Crystal record: AlIn3S4Se2 (Cm)

This crystal was built from In2S2Se (I41md; itself a constructed crystal) by replacing 25% of the In by Al in an ordered pattern.

Our DFT code relaxed the cell in r2SCAN, with our DFT code's soft PAW datasets, plane waves to 500 eV, Gaussian smearing of 0.02 eV. That geometry also served for the hybrid HSE06 (our DFT code) and TASK (GPAW). A copy was also relaxed with PBEsol (our DFT code).

Computing times, on virtual CPUs of a shared AMD EPYC server
Method | k-points | One run
r2SCAN (our DFT code) | 5×5×5 | 2.5 min on 1 CPU
PBEsol (our DFT code) | 5×5×5 | 90 s on 1 CPU
r2SCAN+D4 (VASP) | 5×5×5 | not given
TASK (GPAW) | 5×5×5 | not given
HSE06 (our DFT code) | 3×3×3 | 46 s on 2 CPUs
One run is the wall time to compute the 10-atom cell from scratch, at fixed geometry with those k-points, plus any analysis of its bands, orbitals and charges, which differs between methods.

The formation energy's elemental references include the S8 molecule. TASK is a meta-GGA for band gaps, whose exchange depends strongly on the kinetic energy density, with LDA correlation.

The crystal is monoclinic (Cm). Its primitive cell in POSCAR format:
AlIn3S4Se2
1.0
-3.6964 3.4095 5.4582
3.6964 -3.7567 5.682
3.6964 3.7567 -5.682
S Se Al In
4 2 1 3
Direct
0.4646 0.2057 0.2589
0.9778 0.2065 0.2471
0.9889 0.2245 0.7644
0.9778 0.7307 0.7713
0.6021 0.6021 0
0.3306 0.8717 0.4589
0.2169 0.0036 0.2133
0.7592 0.0102 0.277
0.7615 0.0014 0.7601
0.7592 0.4822 0.749

Al has 3 S at 2.26 to 2.31 and 1 Se at 2.36 Å; In has 3 S at 2.48 to 2.55 and 1 Se at 2.52 to 2.53 Å.

Property | r2SCAN | HSE06 | PBEsol | TASK
Band gap (eV) | 2.21 | 2.75 | 1.68 | 3.04
Formation energy (eV/atom) | −0.835 | n/a | −0.635 | n/a
Volume per atom (Å³) | 29.48 | n/a | 28.71 | n/a
Mean static permittivity | 7.5 | n/a | 8.2 | n/a
Bulk modulus (GPa) | n/a | n/a | 20 | n/a
Harmonic-mean electron mass (m_e) | 0.296 | n/a | 0.258 | 0.409

In r2SCAN the gap is direct; the valence edge is mainly S p and Se p.

At 0 K, r2SCAN finds no imaginary vibration at the zone centre.